Relaxed point defects in Zr5Ge3 (I4/mcm)

Each is one defect in a periodic cell, named by the atoms that it adds and removes. Nearby atoms may have rearranged, and its site needn't be the most stable one. Unless it was free, the lattice is the bulk crystal's, which may come from another functional.

One Zr vacancy (Ge18Zr29), relaxed in r2SCAN:
47
Lattice="0 10.7563 0 5.3782 -5.3782 8.1398 21.5127 0 16.2796" pbc="T T T"
Zr 2.325 0.848 2.725
Zr 3.081 6.245 2.711
Zr 5.378 0 4.082
Ge 5.378 5.378 4.074
Zr 6.252 3.056 5.445
Zr 4.505 7.701 5.445
Ge 3.692 1.686 5.529
Ge 7.064 9.07 5.529
Ge 5.378 5.378 6.779
Zr 5.378 0 7.085
Zr 6.245 -3.081 8.142
Zr 8.459 -0.866 8.142
Zr 9.908 2.325 8.128
Zr 7.704 4.53 8.128
Ge 9.023 7.112 8.106
Ge 7.138 1.76 8.157
Ge 10.756 0 9.496
Zr 10.756 5.378 9.496
Zr 9.908 -2.325 10.865
Zr 13.054 -0.866 10.851
Zr 11.605 2.325 10.865
Ge 9.023 3.645 10.887
Zr 13.809 4.53 10.865
Ge 12.49 7.112 10.887
Ge 16.135 5.378 12.213
Ge 14.448 -1.686 13.464
Zr 13.079 0.874 13.548
Zr 15.261 3.056 13.548
Zr 17.008 7.701 13.548
Zr 13.812 6.252 13.585
Zr 16.135 0 14.911
Ge 16.135 5.378 14.919
Ge 17.868 -1.733 16.246
Zr 19.187 0.848 16.267
Zr 16.983 3.053 16.267
Ge 19.753 3.618 16.296
Zr 18.432 6.245 16.282
Zr 20.646 8.459 16.282
Ge 21.513 0 17.636
Ge 19.753 -3.618 18.976
Zr 22.379 -2.297 18.991
Zr 20.646 2.297 18.991
Ge 23.272 3.618 18.976
Zr 21.513 5.378 20.048
Ge 23.199 -3.692 21.603
Zr 23.835 -0.874 21.725
Zr 24.568 4.505 21.688

One Ge vacancy (Ge17Zr30, net moment 3.2 μB), relaxed in r2SCAN:
47
Lattice="0 10.7563 0 5.3782 -5.3782 8.1398 21.5127 0 16.2796" pbc="T T T"
Zr 2.316 0.844 2.687
Zr 3.058 6.243 2.721
Ge 5.378 5.378 4.096
Ge 3.642 1.737 5.427
Zr 6.237 3.06 5.441
Zr 4.519 7.696 5.441
Ge 7.115 9.02 5.427
Zr 5.378 0 6.785
Ge 5.378 5.378 6.886
Zr 8.436 -0.865 8.132
Ge 7.117 1.735 8.136
Zr 9.891 2.32 8.132
Ge 9.021 7.117 8.136
Zr 6.223 -3.062 8.166
Zr 7.694 4.534 8.166
Ge 10.756 0 9.496
Zr 10.756 5.378 9.496
Zr 13.819 4.534 10.827
Zr 9.891 -2.32 10.861
Zr 13.077 -0.865 10.861
Zr 11.621 2.32 10.861
Ge 9.021 3.639 10.857
Ge 12.491 7.117 10.857
Zr 10.756 5.378 12.208
Ge 14.398 -1.737 13.566
Zr 13.074 0.859 13.581
Ge 17.871 1.737 13.566
Zr 15.275 3.06 13.552
Zr 13.817 6.237 13.552
Zr 16.994 7.696 13.552
Zr 16.135 0 14.925
Ge 16.135 5.378 14.897
Ge 17.87 -1.739 16.276
Zr 19.197 0.844 16.306
Zr 16.999 3.058 16.272
Ge 19.774 3.643 16.276
Zr 18.455 6.243 16.272
Zr 20.668 8.441 16.306
Zr 21.513 5.378 17.636
Ge 19.774 -3.643 18.996
Zr 22.357 -2.316 18.966
Zr 20.668 2.316 18.966
Ge 23.252 3.643 18.996
Ge 21.513 0 20.246
Zr 21.513 5.378 20.348
Zr 23.831 -0.859 21.691
Zr 24.573 4.519 21.721
